Relaxed structures from a DFT study of interstitial C near the interface of SiO2 on 4H-SiC(1-100)

They can include metastable forms and reference structures, such as a clean host or a free molecule. Learned potentials proposed many of the starting structures, and made any amorphous part.

A periodic cell (C81H4O69Si112, charge -4), relaxed in HSE06:
266
Lattice="12.3112 0 0 0 10.0772 0 -0.1149 0.7693 25.09" pbc="T T T"
Si 4.494 5.308 0.227
Si 7.574 5.282 0.196
C 1.429 7.202 0.24
H 3.001 10.033 0.206
Si 10.676 5.177 0.334
Si 1.43 5.315 0.324
C 10.607 7.067 0.301
C 4.544 7.203 0.255
C 7.601 7.054 0.432
Si 2.983 2.808 1.14
C 6.025 4.585 1.066
C 9.109 4.565 1.137
Si 12.179 7.775 1.134
Si 6.053 2.713 1.152
Si 9.135 2.727 1.231
Si 12.239 2.676 1.168
C 12.243 4.568 1.175
C 2.978 4.697 1.208
Si 6.129 7.747 1.155
Si 9.068 7.738 1.175
Si 2.998 7.776 1.164
C 2.992 9.647 1.234
C 6.115 9.659 1.229
C 9.145 9.662 1.221
C 12.18 9.657 1.209
C 1.477 2.109 2.036
C 4.5 2.118 2.022
Si 1.444 0.212 2.058
Si 4.547 0.216 2.058
Si 7.62 0.206 2.119
Si 10.667 0.2 2.116
C 7.588 2.107 2.082
C 10.697 2.1 2.083
Si 12.226 5.227 2.947
Si 6.062 5.252 2.883
Si 9.129 5.252 2.907
C 12.217 7.127 2.921
Si 2.993 5.274 2.969
C 6.047 7.144 2.967
C 9.167 7.142 2.982
C 2.987 7.159 2.954
Si 1.465 2.731 3.819
Si 4.521 2.733 3.807
Si 7.605 2.734 3.83
Si 10.697 2.73 3.836
C 4.534 4.621 3.822
C 7.598 4.62 3.807
C 10.68 4.617 3.823
Si 1.445 7.767 3.827
Si 4.532 7.773 3.842
Si 7.611 7.75 3.835
Si 10.692 7.754 3.847
C 1.448 9.658 3.838
C 4.536 9.665 3.843
C 1.456 4.621 3.85
C 7.623 9.646 3.878
C 10.696 9.646 3.876
Si 2.994 0.208 4.722
Si 6.077 0.209 4.729
Si 9.161 0.204 4.749
Si 12.235 0.209 4.741
C 2.992 2.105 4.706
C 6.064 2.104 4.695
C 9.156 2.103 4.71
C 12.24 2.106 4.711
Si 1.459 5.25 5.624
Si 4.543 5.251 5.597
Si 7.617 5.251 5.587
Si 10.696 5.25 5.6
C 1.459 7.145 5.616
C 4.536 7.146 5.62
C 7.626 7.143 5.616
C 10.713 7.141 5.626
Si 2.997 2.728 6.478
Si 6.079 2.727 6.461
Si 9.17 2.729 6.476
Si 12.243 2.73 6.482
C 3.006 4.62 6.5
C 6.081 4.616 6.468
C 9.162 4.619 6.479
C 12.227 4.62 6.502
Si 3.004 7.765 6.511
Si 6.089 7.767 6.494
Si 9.17 7.766 6.504
Si 12.24 7.766 6.524
C 2.999 9.654 6.501
C 6.088 9.656 6.5
C 9.181 9.655 6.518
C 12.247 9.654 6.516
C 4.54 2.102 7.326
C 7.628 2.102 7.327
C 1.461 2.103 7.364
C 10.714 2.11 7.358
Si 1.468 10.288 7.409
Si 4.544 10.285 7.379
Si 7.637 10.286 7.383
Si 10.721 10.29 7.416
Si 6.092 5.245 8.243
Si 3.019 5.245 8.292
Si 12.226 5.25 8.29
Si 9.171 5.252 8.264
C 3.02 7.141 8.291
C 6.108 7.14 8.255
C 9.181 7.145 8.273
C 12.246 7.143 8.305
Si 1.462 2.715 9.145
Si 4.548 2.727 9.089
Si 7.645 2.727 9.094
Si 10.723 2.732 9.139
C 1.455 4.611 9.145
C 7.628 4.62 9.102
C 4.556 9.644 9.143
C 7.659 9.649 9.148
C 4.578 4.618 9.156
C 10.687 4.63 9.196
Si 1.483 7.769 9.188
Si 4.588 7.76 9.16
Si 7.644 7.766 9.162
Si 10.701 7.776 9.196
C 1.477 9.655 9.19
C 10.748 9.658 9.194
C 6.09 2.083 9.892
C 9.191 2.088 9.938
C 3.022 2.084 9.951
Si 6.109 10.289 9.997
C 12.242 2.123 10.054
Si -0.03 10.295 10.149
Si 3.024 10.27 10.067
Si 9.203 10.295 10.053
Si 7.615 5.24 10.882
Si 1.462 5.251 10.915
C 4.654 7.136 10.929
C 7.653 7.153 10.936
Si 4.645 5.231 10.978
Si 10.659 5.284 11.012
C 1.5 7.142 10.957
C 10.668 7.174 10.986
Si 6.122 2.673 11.641
Si 2.992 2.723 11.704
Si 9.18 2.664 11.716
C 3.031 4.613 11.699
Si 12.236 2.82 11.844
C 6.182 4.535 11.84
C 9.098 4.54 11.78
Si 3.111 7.695 11.805
Si 12.24 7.745 11.834
Si 6.159 7.844 11.831
C 3.081 9.58 11.838
C 6.143 9.717 11.761
C 9.222 9.72 11.849
C 12.203 4.698 11.865
Si 9.142 7.851 11.868
C -0.006 9.601 11.951
C 4.539 2.103 12.508
C 7.644 2.177 12.519
C 10.714 2.094 12.648
C 1.482 2.303 12.553
Si 4.604 10.314 12.652
Si 7.657 10.443 12.672
Si 10.775 10.305 12.815
Si 1.616 9.951 12.941
O 8.701 4.723 13.165
O 3.303 6.885 13.232
O 12.173 7.036 13.314
Si 3.003 5.292 13.406
O 8.924 7.536 13.482
O 6.332 7.553 13.456
Si 7.16 4.102 13.56
Si 0.071 5.442 13.584
C 1.344 1.516 13.724
H 10.64 2.52 13.656
Si 4.675 2.917 14.12
O 1.567 5.161 14.134
H 4.652 9.893 14.068
O 4.104 4.461 14.235
O 1.844 8.882 14.165
O 7.618 9.737 14.16
Si 7.624 8.108 14.313
O 6.24 2.987 14.437
O 10.834 9.826 14.397
O 0.671 1.755 14.727
O 11.407 5.018 14.801
O 6.958 5.177 14.829
O 3.935 2.14 15.321
Si 1.787 8.67 15.751
O 7.632 7.851 15.914
Si 11.203 9.384 15.918
O 2.727 7.392 16.13
O 0.212 8.454 16.067
Si 6.232 5.067 16.274
Si 11.326 4.612 16.358
O 5.2 6.32 16.368
O 10.987 3.036 16.468
O 9.984 8.557 16.541
O 2.345 9.918 16.645
Si 4.141 2.811 16.782
O 5.459 3.728 16.812
O 11.418 0.535 16.939
Si 4.144 7.366 16.948
O 4.695 8.923 16.942
O 2.961 3.864 17.086
O 10.123 5.398 17.073
O 0.428 4.856 17.155
Si 8.539 8.32 17.203
O 7.433 5.098 17.334
Si 11.722 1.995 17.457
O 0.979 2.348 17.647
Si 3.668 10.039 17.589
O 4.188 1.495 17.732
Si 1.54 3.859 17.809
Si 8.812 5.484 18.022
O 7.964 9.652 17.954
O 8.666 7.096 18.292
O 3.812 6.996 18.483
O 11.151 2.259 18.948
O 3.386 9.532 19.096
O 8.984 4.404 19.231
O 1.858 4.24 19.345
Si 8.255 10.213 19.488
O 9.858 9.839 19.578
O 8.085 1.8 19.704
Si 3.817 8.072 19.714
O 0.012 8.423 20
Si 8.652 3.235 20.342
O 5.248 8.114 20.354
Si 11.387 2.242 20.544
O 7.294 9.415 20.482
Si 11.092 9.39 20.527
O 2.547 7.644 20.636
Si 1.295 4.427 20.841
O 0.627 5.904 20.904
O 11.756 0.73 20.999
Si 0.979 7.495 20.956
O 9.995 2.784 21.141
O 0.22 3.247 21.076
O 6.93 6.506 21.247
Si 6.608 8.15 21.437
O 7.798 4.041 21.479
O 10.432 8.502 21.645
O 2.489 4.211 21.949
Si 7.825 5.537 22.183
O 9.33 6.2 22.28
O 0.724 7.982 22.478
O 7.96 8.374 22.535
Si 9.428 7.799 22.669
O 5.533 8.247 22.715
O 2.957 9.029 23.217
Si 2.732 4.555 23.512
O 7.356 5.43 23.748
Si 1.415 8.827 23.652
Si 4.504 8.904 23.7
O 0.727 10.321 23.717
O 4.062 5.463 23.8
O 4.951 10.49 23.789
O 7.613 0.875 23.921
O 10.45 0.871 23.912
O 1.424 5.44 23.914
H 10.663 5.486 24.033
O 10.311 8.161 24.009
Si 6.145 1.094 24.62
Si 11.932 1.053 24.586
Si 9.03 1.195 24.648
O 2.824 3.299 24.579
O 5.923 2.709 24.785
O 12.17 2.671 24.782
O 9.047 2.82 24.839

A periodic cell (C80H4O69Si112), relaxed in r2SCAN:
265
Lattice="12.3112 0 0 0 10.0772 0 -0.1149 0.7693 25.09" pbc="T T T"
Si 7.623 5.162 0.181
Si 4.529 5.273 0.171
C 7.761 7.067 0.205
C 1.49 7.176 0.239
C 4.604 7.186 0.158
H 3.035 10.02 0.172
Si 10.748 5.137 0.346
Si 1.479 5.285 0.309
C 10.742 7.029 0.372
C 6.076 4.57 1.05
Si 6.096 2.686 1.136
Si 3.028 2.776 1.115
C 9.152 4.534 1.126
Si 3.055 7.755 1.131
Si 6.163 7.766 1.055
Si 12.295 2.644 1.156
Si 9.183 2.69 1.225
C 12.3 4.529 1.171
C 3.034 4.669 1.181
Si 9.213 7.751 1.199
Si 12.281 7.753 1.183
C 3.043 9.623 1.197
C 6.167 9.649 1.159
C 9.191 9.646 1.179
C 12.234 9.631 1.191
Si 1.498 0.187 2.038
Si 4.592 0.196 2.02
C 1.53 2.079 2.026
C 4.551 2.095 2.001
Si 7.663 0.182 2.089
Si 10.723 0.178 2.094
C 7.631 2.079 2.068
C 10.743 2.073 2.07
Si 3.045 5.241 2.945
Si 6.11 5.209 2.873
Si 9.179 5.202 2.915
Si 12.282 5.192 2.946
C 3.053 7.129 2.918
C 6.148 7.108 2.853
C 9.206 7.099 2.949
C 12.285 7.092 2.942
Si 1.514 2.697 3.811
Si 4.569 2.7 3.795
Si 7.647 2.696 3.829
Si 10.742 2.693 3.832
C 1.51 4.586 3.84
C 4.584 4.591 3.804
C 7.642 4.584 3.802
C 10.727 4.58 3.816
Si 1.512 7.737 3.822
Si 4.602 7.743 3.781
Si 7.662 7.725 3.812
Si 10.747 7.721 3.836
C 1.5 9.625 3.817
C 4.593 9.631 3.801
C 7.665 9.614 3.845
C 10.735 9.611 3.851
Si 3.046 0.173 4.695
Si 6.12 0.176 4.708
Si 9.201 0.169 4.73
Si 12.281 0.172 4.719
C 3.043 2.07 4.698
C 6.105 2.07 4.695
C 9.198 2.067 4.709
C 12.285 2.07 4.706
Si 1.502 5.214 5.615
Si 4.585 5.216 5.583
Si 7.654 5.213 5.588
Si 10.733 5.211 5.598
C 1.508 7.108 5.604
C 4.595 7.112 5.569
C 7.663 7.105 5.59
C 10.744 7.102 5.609
Si -0.03 2.692 6.48
Si 3.039 2.693 6.471
Si 6.113 2.691 6.467
Si 9.204 2.69 6.48
C 3.048 4.583 6.493
C 6.115 4.578 6.47
C 9.2 4.58 6.484
C 12.264 4.581 6.502
Si 3.054 7.73 6.477
Si 6.128 7.732 6.473
Si 9.204 7.728 6.489
Si 12.278 7.727 6.501
C -0.03 9.615 6.494
C 3.043 9.618 6.474
C 6.123 9.62 6.481
C 9.208 9.616 6.5
C 4.572 2.066 7.347
C 7.66 2.064 7.34
C 1.502 2.065 7.364
C 10.75 2.067 7.372
Si 1.506 10.247 7.375
Si 4.579 10.247 7.357
Si 7.667 10.248 7.368
Si 10.749 10.244 7.388
Si 6.117 5.209 8.241
C 6.135 7.102 8.243
Si 3.047 5.211 8.278
Si 9.202 5.21 8.268
Si 12.257 5.209 8.291
C 3.056 7.104 8.263
C 9.206 7.102 8.266
C 12.272 7.1 8.287
Si 1.495 2.682 9.136
Si 4.57 2.695 9.111
Si 7.669 2.687 9.106
C 7.654 4.577 9.11
Si 4.61 7.724 9.139
Si 7.668 7.73 9.149
C 4.583 9.61 9.123
C 7.674 9.614 9.14
Si 10.75 2.694 9.152
C 1.488 4.571 9.155
C 4.595 4.581 9.171
C 10.718 4.583 9.226
Si 1.512 7.727 9.152
Si 10.727 7.719 9.185
C 1.504 9.614 9.156
C 10.757 9.606 9.165
C 6.111 2.064 9.935
C 3.027 2.045 10.002
C 9.216 2.046 9.968
Si 3.052 10.222 10.029
Si 9.218 10.24 10.036
Si 6.124 10.253 9.992
C -0.021 2.068 10.067
Si -0.027 10.236 10.076
Si 1.485 5.22 10.92
Si 7.638 5.219 10.864
C 1.518 7.107 10.928
C 4.646 7.099 10.92
C 7.67 7.112 10.93
Si 4.633 5.212 10.975
C 10.707 7.105 10.997
Si 10.698 5.221 11.057
Si 3.029 2.729 11.729
Si 6.125 2.668 11.692
C 6.116 9.642 11.743
Si 9.203 2.634 11.752
Si -0.054 2.743 11.831
C 9.084 4.502 11.821
C 3.026 4.589 11.769
Si -0.033 7.718 11.811
Si 3.104 7.687 11.783
Si 6.153 7.786 11.813
C 3.072 9.564 11.808
C 9.242 9.624 11.818
C -0.036 4.616 11.933
C 6.19 4.562 11.859
Si 9.169 7.766 11.874
C -0.026 9.578 11.871
C 7.653 1.958 12.366
C 4.55 2.083 12.575
Si 7.66 10.266 12.612
C 10.749 2.04 12.676
Si 1.546 10.149 12.714
Si 4.6 10.268 12.665
C 1.52 1.987 12.812
Si 10.758 10.242 12.776
O 8.624 4.682 13.231
O 3.271 6.928 13.238
O -0.045 7.053 13.31
O 6.339 7.503 13.44
Si 3.021 5.325 13.469
O 8.93 7.459 13.496
Si 7.008 4.528 13.607
Si 0.122 5.457 13.637
H 10.691 2.453 13.692
O 1.501 2.479 14.01
O 7.63 9.676 14.141
H 4.639 9.827 14.074
Si 4.773 2.95 14.163
O 1.608 5.224 14.234
O 1.689 9.619 14.225
O 6.396 3.145 14.296
O 4.172 4.495 14.255
Si 7.628 8.047 14.331
O 10.809 9.793 14.352
O 11.385 5.059 14.792
O 6.806 5.453 14.918
O 4.109 2.161 15.392
Si 1.708 8.975 15.696
O 2.756 7.737 15.777
O 7.625 7.852 15.943
Si 11.161 9.416 15.894
O 0.186 8.493 15.992
Si 11.262 4.696 16.364
Si 6.108 5.282 16.385
O 10.947 3.113 16.482
O 5.072 6.519 16.484
O 9.923 8.713 16.62
O 11.512 0.641 16.763
Si 4.09 2.937 16.823
O 5.393 3.885 16.811
O 2.2 10.107 16.761
Si 3.965 7.605 16.856
O 2.869 3.973 17.014
O 10.016 5.48 17.01
O 4.574 9.123 17.077
O 0.348 4.978 17.174
Si 8.476 8.383 17.25
O 7.321 5.274 17.414
Si 11.677 2.05 17.459
O 0.91 2.47 17.684
Si 3.522 10.233 17.704
Si 1.476 3.985 17.812
O 4.06 1.681 17.857
Si 8.76 5.563 18.032
O 7.75 9.668 17.979
O 3.248 7.189 18.251
O 8.658 7.175 18.355
O 11.034 2.126 18.934
O 8.94 4.396 19.166
O 3.178 9.691 19.198
O 1.807 4.36 19.349
Si 8.016 10.236 19.51
Si 3.327 8.113 19.58
O 9.589 9.817 19.623
O 7.894 1.82 19.781
O 4.807 7.867 20.169
Si 8.574 3.275 20.318
O 11.684 8.179 20.349
Si 11.286 2.174 20.534
O 2.077 7.694 20.489
O 7.023 9.354 20.5
Si 10.667 9.397 20.749
Si 1.214 4.361 20.852
O 0.207 3.104 20.999
O 0.409 5.765 21.041
O 11.538 0.659 21.063
O 9.914 2.809 21.107
Si 0.608 7.374 21.069
Si 6.115 8.104 21.081
O 6.927 6.699 21.226
O 7.78 4.202 21.426
O 2.443 4.159 21.926
O 9.669 8.997 21.949
Si 7.793 5.668 22.151
O 9.235 6.442 22.341
O 0.6 7.899 22.586
O 5.509 8.344 22.557
Si 9.374 7.904 23.067
O 2.934 8.953 23.115
Si 2.742 4.507 23.479
Si 1.403 8.787 23.649
Si 4.47 8.926 23.623
O 4.092 5.418 23.749
O 7.305 5.48 23.702
O 0.773 10.304 23.688
O 4.95 10.496 23.745
O 7.64 0.894 23.857
O 10.491 0.865 23.89
O 1.455 5.417 23.899
O 7.999 8.248 23.908
H 10.689 5.491 24.026
O 10.65 8.128 24.047
Si 11.98 1.032 24.563
Si 6.165 1.113 24.554
Si 9.065 1.198 24.599
O 2.857 3.258 24.555
O 5.958 2.723 24.745
O -0.096 2.651 24.764
O 9.074 2.82 24.814
